Relaxed structures: C2/m Nb6C5(11-1) on Fm-3m SrS(100)

4 cells of Nb6C5(11-1) on 7 of SrS(100), with [3-12] along [01-3]; the film is strained by +0.7% and −4.5% in the plane and +1.4% along its normal. The learned potential PET-MAD placed the film on the substrate, for up to three pairs of terminations. DFT then relaxed up to 6 Å on each side of the interface, with the rest of the substrate held and the rest of the film rigid, and the same atoms of each slab alone.

The strained slab of C2/m Nb6C5(11-1) alone (60 C and 72 Nb atoms), relaxed in r2SCAN+rVV10:
132
Lattice="4.2603 8.5205 0 -12.7808 4.2603 0 0 0 25.6" pbc="T T F"
Nb -0.551 3.089 7.144
Nb -6.941 5.22 7.144
Nb -1.616 8.415 7.144
Nb -8.006 10.545 7.144
Nb -3.214 1.497 7.179
Nb -9.604 3.627 7.179
Nb 2.112 4.692 7.179
Nb -4.279 6.822 7.179
C -5.199 1.871 7.518
C -2.536 3.483 7.521
C -11.589 4.001 7.518
C 0.127 5.066 7.518
C -8.927 5.613 7.521
C 2.789 6.678 7.521
C -6.264 7.197 7.518
C -3.601 8.809 7.521
Nb -4.523 3.889 8.268
Nb -10.913 6.019 8.268
Nb 0.803 7.084 8.268
Nb -5.588 9.214 8.268
Nb -1.822 5.424 8.424
Nb -8.212 7.554 8.424
Nb 3.504 8.619 8.424
Nb -2.887 10.749 8.424
C -0.148 2.201 9.023
C -6.538 4.331 9.023
C -3.847 5.924 8.991
C -1.213 7.527 9.023
C -10.237 8.054 8.991
C 1.478 9.119 8.991
C -7.604 9.657 9.023
C -4.912 11.25 8.991
Nb -2.129 2.624 9.677
Nb 0.546 4.13 9.705
Nb -8.52 4.754 9.677
Nb -5.845 6.26 9.705
Nb -3.194 7.949 9.677
Nb -0.519 9.456 9.705
Nb -9.585 10.079 9.677
Nb -6.91 11.586 9.705
C -1.448 4.685 10.362
C -7.838 6.815 10.362
C 3.877 7.88 10.362
C -2.513 10.01 10.362
Nb 0.268 1.406 11.091
Nb -6.122 3.536 11.091
Nb -3.451 5.217 11.051
Nb -0.797 6.731 11.091
Nb -9.841 7.347 11.051
Nb 1.875 8.412 11.051
Nb -7.187 8.861 11.091
Nb -4.516 10.543 11.051
C -1.69 1.809 11.72
C 0.947 3.416 11.747
C -8.08 3.939 11.72
C -5.443 5.546 11.747
C -2.755 7.135 11.72
C -0.118 8.741 11.747
C -9.145 9.265 11.72
C -6.508 10.871 11.747
Nb -1.068 3.885 12.298
Nb -7.458 6.015 12.298
Nb -2.133 9.21 12.298
Nb -8.524 11.34 12.298
Nb -3.678 2.209 12.524
Nb -10.068 4.34 12.524
Nb 1.648 5.405 12.524
Nb -4.743 7.535 12.524
C -5.679 2.683 13.09
C -3.041 4.282 13.111
C -12.07 4.814 13.09
C -0.354 5.879 13.09
C -9.431 6.412 13.111
C 2.285 7.478 13.111
C -6.745 8.009 13.09
C -4.106 9.608 13.111
Nb -5.012 4.705 13.747
Nb -11.402 6.835 13.747
Nb 0.313 7.9 13.747
Nb -6.077 10.03 13.747
Nb -1.296 0.885 13.776
Nb -7.686 3.015 13.776
Nb -2.361 6.211 13.776
Nb -8.752 8.341 13.776
C -3.291 1.42 14.467
C -9.681 3.55 14.467
C 2.034 4.615 14.467
C -4.356 6.745 14.467
Nb -5.292 1.969 15.102
Nb -11.682 4.099 15.102
Nb 0.033 5.164 15.102
Nb -6.357 7.295 15.102
Nb -2.653 3.474 15.15
Nb -9.043 5.605 15.15
Nb 2.672 6.67 15.15
Nb -3.718 8.8 15.15
C -4.616 3.89 15.85
C -11.007 6.02 15.85
C 0.709 7.085 15.85
C -5.681 9.215 15.85
C -1.954 5.488 15.852
C -8.344 7.618 15.852
C 3.372 8.683 15.852
C -3.019 10.813 15.852
Nb -3.988 6.006 16.377
Nb -10.378 8.136 16.377
Nb 1.338 9.201 16.377
Nb -5.053 11.331 16.377
Nb -0.224 2.165 16.717
Nb -6.615 4.295 16.717
Nb -1.289 7.49 16.717
Nb -7.68 9.62 16.717
C 0.452 4.224 17.228
C -5.938 6.354 17.228
C -0.613 9.549 17.228
C -7.003 11.679 17.228
C -2.227 2.623 17.275
C -8.617 4.753 17.275
C -3.292 7.948 17.275
C -9.682 10.079 17.275
Nb -4.252 2.966 17.744
Nb -1.491 4.675 17.712
Nb -10.643 5.097 17.744
Nb 1.073 6.162 17.744
Nb -7.881 6.805 17.712
Nb 3.834 7.87 17.712
Nb -5.318 8.292 17.744
Nb -2.556 10 17.712
C 0.222 1.168 18.457
C -6.168 3.299 18.457
C -0.843 6.494 18.457
C -7.233 8.624 18.457

The interface (60 C, 72 Nb, 42 S and 42 Sr atoms), relaxed in r2SCAN+rVV10:
216
Lattice="4.2603 8.5205 0 -12.7808 4.2603 0 0 0 43.2" pbc="T T F"
Sr -6.387 2.133 7.409
Sr -2.126 2.133 7.409
S -12.777 4.264 7.363
S -8.517 4.264 7.363
S -4.257 4.264 7.363
S 0.004 4.264 7.363
Sr -10.647 6.393 7.409
Sr -6.387 6.393 7.409
Sr -2.126 6.393 7.409
Sr 2.134 6.393 7.409
S -8.517 8.524 7.363
S -4.257 8.524 7.363
S 0.004 8.524 7.363
Sr -6.387 10.653 7.409
S -6.387 2.134 10.366
S -2.127 2.134 10.366
Sr -12.776 4.264 10.35
Sr -8.516 4.264 10.35
Sr -4.255 4.264 10.35
Sr 0.005 4.264 10.35
S -10.648 6.395 10.366
S -6.387 6.395 10.366
S -2.127 6.395 10.366
S 2.133 6.395 10.366
Sr -8.516 8.524 10.35
Sr -4.255 8.525 10.35
Sr 0.005 8.524 10.35
S -6.387 10.655 10.366
S 0 0 13.373
Sr -6.39 2.13 13.373
Sr -2.13 2.13 13.373
S -8.521 4.26 13.373
S -4.26 4.26 13.373
S 0 4.26 13.373
Sr -10.651 6.39 13.373
Sr -6.39 6.39 13.373
Sr -2.13 6.39 13.373
Sr 2.13 6.39 13.373
S -8.521 8.521 13.373
S -4.26 8.521 13.373
S 0 8.521 13.373
Sr -6.39 10.651 13.373
Sr 0 0 16.385
S -6.39 2.13 16.385
S -2.13 2.13 16.385
Sr -8.521 4.26 16.385
Sr -4.26 4.26 16.385
Sr 0 4.26 16.385
S -10.651 6.39 16.385
S -6.39 6.39 16.385
S -2.13 6.39 16.385
S 2.13 6.39 16.385
Sr -8.521 8.521 16.385
Sr -4.26 8.521 16.385
Sr 0 8.521 16.385
S -6.39 10.651 16.385
Sr -2.146 2.076 19.302
Sr -6.425 6.435 19.312
S -4.239 8.495 19.318
S -8.506 12.712 19.318
Sr -6.361 2.211 19.386
S 0 4.21 19.393
S -4.266 4.348 19.373
Sr -10.647 6.393 19.44
Sr -2.047 6.392 19.399
Sr 2.011 6.411 19.449
S -0.079 8.568 19.374
Sr -6.378 10.62 19.408
S -8.506 4.313 19.462
S -8.56 8.535 19.55
S -2.128 1.879 22.096
Sr 4.173 8.369 22.203
Sr -3.9 8.661 22.186
Sr -3.885 4.182 22.272
S -6.3 10.471 22.333
S -6.308 2.583 22.397
S -1.995 6.366 22.405
Sr -0.113 4.004 22.491
S -10.714 6.341 22.501
S 1.655 6.497 22.475
Sr -8.723 4.137 22.643
Sr -0.269 8.735 22.839
Sr -8.862 8.971 22.783
S -5.629 7.171 23.916
C -2.009 3.721 24.54
C -8.295 5.769 24.611
C -2.909 8.992 24.573
C -9.09 11.214 24.584
Nb -10.251 6.251 25.086
Nb -6.582 2.357 25.168
Nb -1.33 5.624 25.21
Nb 1.571 7.161 25.155
Nb -4.947 9.308 25.248
Nb -0.149 0.249 25.415
Nb -3.866 4.014 25.406
Nb -7.577 7.652 25.376
C -0.458 7.595 25.66
C -9.593 8.116 25.711
C -4.268 11.301 25.72
C 0.551 2.278 25.776
C -5.862 4.375 25.819
C 2.141 9.131 25.791
C -6.9 9.709 25.805
C -3.192 5.984 25.851
Nb -1.451 2.772 26.287
Nb -7.895 4.822 26.316
Nb -2.483 8.095 26.334
Nb -8.882 10.174 26.351
Nb 1.238 4.226 26.598
Nb -5.144 6.351 26.602
Nb 0.199 9.523 26.598
Nb -6.194 11.646 26.639
C -0.776 4.734 27.135
C 1.883 6.32 27.145
C -1.831 10.053 27.131
C -3.442 3.102 27.229
C -9.856 5.262 27.176
C -7.172 6.833 27.198
C -4.496 8.444 27.171
C -8.213 12.17 27.223
Nb -0.066 6.718 27.807
Nb -5.439 3.514 27.876
Nb -2.76 5.052 27.896
Nb -11.783 5.683 27.872
Nb -9.17 7.151 27.889
Nb 2.56 8.22 27.895
Nb -6.462 8.852 27.886
Nb -3.812 10.348 27.874
C 1.635 3.476 28.525
C 0.571 8.78 28.532
C -5.809 10.912 28.548
C -4.752 5.582 28.57
Nb -0.354 4.006 29.24
Nb -6.75 6.131 29.245
Nb -1.418 9.325 29.247
Nb -3.027 2.314 29.264
Nb -9.423 4.438 29.287
Nb 2.294 5.506 29.261
Nb -4.097 7.635 29.263
Nb -7.813 11.453 29.256
C -4.978 2.707 29.915
C -2.343 4.325 29.935
C -11.369 4.844 29.913
C 0.339 5.915 29.89
C -8.741 6.449 29.932
C 2.974 7.515 29.937
C -6.042 8.038 29.919
C -3.409 9.652 29.929
Nb -4.35 4.791 30.484
Nb -10.74 6.921 30.484
Nb 0.975 7.986 30.484
Nb -5.415 10.116 30.484
Nb -0.569 0.985 30.71
Nb -6.959 3.115 30.71
Nb -1.634 6.31 30.71
Nb -8.024 8.441 30.71
C -2.593 1.468 31.266
C 0.044 3.068 31.289
C -8.984 3.598 31.266
C -6.346 5.198 31.289
C -3.658 6.793 31.266
C -1.021 8.393 31.289
C -10.049 8.923 31.266
C -7.411 10.523 31.289
Nb -1.93 3.483 31.943
Nb -8.321 5.613 31.943
Nb -2.995 8.808 31.943
Nb -9.386 10.938 31.943
Nb -4.587 1.815 31.972
Nb -10.977 3.945 31.972
Nb 0.739 5.01 31.972
Nb -5.652 7.141 31.972
C -0.203 0.205 32.654
C -6.593 2.335 32.654
C -1.268 5.53 32.654
C -7.658 7.66 32.654
Nb -2.204 0.74 33.298
Nb 0.472 2.253 33.301
Nb -8.594 2.87 33.298
Nb -5.919 4.383 33.301
Nb -3.269 6.065 33.298
Nb -0.593 7.578 33.301
Nb -9.659 8.195 33.298
Nb -6.984 9.708 33.301
C -1.512 2.682 33.998
C 1.13 4.291 34.021
C -7.902 4.812 33.998
C -5.26 6.421 34.021
C -2.577 8.007 33.998
C 0.065 9.616 34.021
C -8.967 10.137 33.998
C -6.325 11.746 34.021
Nb -0.898 4.787 34.587
Nb -7.289 6.917 34.587
Nb -1.964 10.112 34.587
Nb -8.354 12.242 34.587
Nb -3.531 3.144 34.669
Nb -9.922 5.274 34.669
Nb 1.794 6.339 34.669
Nb -4.596 8.47 34.669
C -5.513 3.532 35.459
C -2.868 5.117 35.457
C -11.903 5.662 35.459
C -0.187 6.728 35.459
C -9.258 7.247 35.457
C 2.458 8.312 35.457
C -6.578 8.858 35.459
C -3.933 10.443 35.457
Nb 1.545 3.388 35.834
Nb -4.846 5.518 35.834
Nb 0.48 8.714 35.834
Nb -5.911 10.844 35.834
Nb -1.126 1.795 35.863
Nb -7.516 3.925 35.863
Nb -2.191 7.12 35.863
Nb -8.581 9.25 35.863

The strained slab of C2/m Nb6C5(11-1) alone (60 C and 72 Nb atoms), relaxed in r2SCAN+rVV10:
132
Lattice="4.2603 8.5205 0 -12.7808 4.2603 0 0 0 25.6" pbc="T T F"
C -1.941 3.774 7.151
C -8.332 5.904 7.151
C 3.384 6.969 7.151
C -3.006 9.099 7.151
Nb -0.219 0.265 7.897
Nb -6.609 2.395 7.897
Nb -3.861 4.064 7.856
Nb -1.284 5.59 7.897
Nb -10.252 6.194 7.856
Nb 1.464 7.26 7.856
Nb -7.674 7.72 7.897
Nb -4.926 9.39 7.856
C 0.512 2.294 8.303
C -5.878 4.424 8.303
C -0.553 7.619 8.303
C -6.943 9.749 8.303
C -3.224 5.984 8.411
C -9.615 8.114 8.411
C 2.101 9.179 8.411
C -4.289 11.309 8.411
Nb -1.491 2.772 8.893
Nb -7.881 4.902 8.893
Nb -2.556 8.097 8.893
Nb -8.946 10.227 8.893
Nb 1.204 4.231 9.217
Nb -5.186 6.361 9.217
Nb 0.139 9.556 9.217
Nb -6.251 11.686 9.217
C -3.492 3.148 9.759
C -0.813 4.744 9.758
C -9.882 5.278 9.759
C 1.833 6.343 9.759
C -7.204 6.874 9.758
C -4.557 8.473 9.759
C -1.879 10.069 9.758
C -8.269 12.199 9.758
Nb -5.452 3.554 10.457
Nb -2.805 5.058 10.483
Nb -11.842 5.684 10.457
Nb -0.127 6.749 10.457
Nb -9.195 7.188 10.483
Nb 2.521 8.253 10.483
Nb -6.517 8.879 10.457
Nb -3.87 10.383 10.483
C 1.591 3.489 11.13
C -4.8 5.62 11.13
C 0.526 8.815 11.13
C -5.865 10.945 11.13
Nb -0.403 4.027 11.834
Nb -6.794 6.157 11.834
Nb -1.468 9.352 11.834
Nb -7.859 11.483 11.834
Nb -3.073 2.346 11.856
Nb -9.464 4.476 11.856
Nb 2.252 5.541 11.856
Nb -4.139 7.671 11.856
C -5.026 2.739 12.499
C -2.393 4.351 12.527
C -11.416 4.869 12.498
C 0.299 5.934 12.499
C -8.783 6.481 12.527
C 2.932 7.546 12.527
C -6.091 8.064 12.498
C -3.458 9.676 12.527
Nb -4.398 4.818 13.075
Nb -10.788 6.948 13.075
Nb 0.928 8.013 13.075
Nb -5.463 10.143 13.075
Nb -0.617 1.012 13.301
Nb -7.007 3.142 13.301
Nb -1.682 6.337 13.301
Nb -8.072 8.467 13.301
C -2.641 1.495 13.857
C -0.004 3.095 13.88
C -9.031 3.625 13.857
C -6.394 5.225 13.88
C -3.706 6.82 13.857
C -1.069 8.42 13.88
C -10.096 8.95 13.857
C -7.459 10.55 13.88
Nb -1.978 3.51 14.534
Nb -8.368 5.64 14.534
Nb 3.348 6.705 14.534
Nb -3.043 8.835 14.534
Nb -4.634 1.842 14.563
Nb -11.025 3.972 14.563
Nb 0.691 5.037 14.563
Nb -5.699 7.168 14.563
C -0.25 0.232 15.245
C -6.641 2.362 15.245
C -1.315 5.557 15.245
C -7.706 7.687 15.245
Nb -2.251 0.767 15.889
Nb 0.424 2.28 15.892
Nb -8.642 2.897 15.889
Nb -5.966 4.41 15.892
Nb -3.316 6.092 15.889
Nb -0.641 7.605 15.892
Nb -9.707 8.222 15.889
Nb -7.031 9.735 15.892
C -1.559 2.709 16.589
C 1.083 4.317 16.612
C -7.95 4.839 16.589
C -5.308 6.448 16.612
C -2.624 8.034 16.589
C 0.018 9.643 16.612
C -9.015 10.164 16.589
C -6.373 11.773 16.612
Nb -0.946 4.814 17.178
Nb -7.336 6.944 17.178
Nb -2.011 10.139 17.178
Nb -8.402 12.269 17.178
Nb -3.579 3.171 17.261
Nb -9.969 5.301 17.261
Nb 1.746 6.366 17.261
Nb -4.644 8.496 17.261
C -5.56 3.559 18.05
C -2.915 5.144 18.048
C -11.951 5.689 18.05
C -0.235 6.755 18.05
C -9.306 7.274 18.048
C 2.41 8.339 18.048
C -6.625 8.885 18.05
C -3.98 10.47 18.048
Nb 1.497 3.415 18.425
Nb -4.893 5.545 18.425
Nb 0.432 8.741 18.425
Nb -5.958 10.871 18.425
Nb -1.173 1.822 18.454
Nb -7.564 3.952 18.454
Nb -2.238 7.147 18.454
Nb -8.629 9.277 18.454
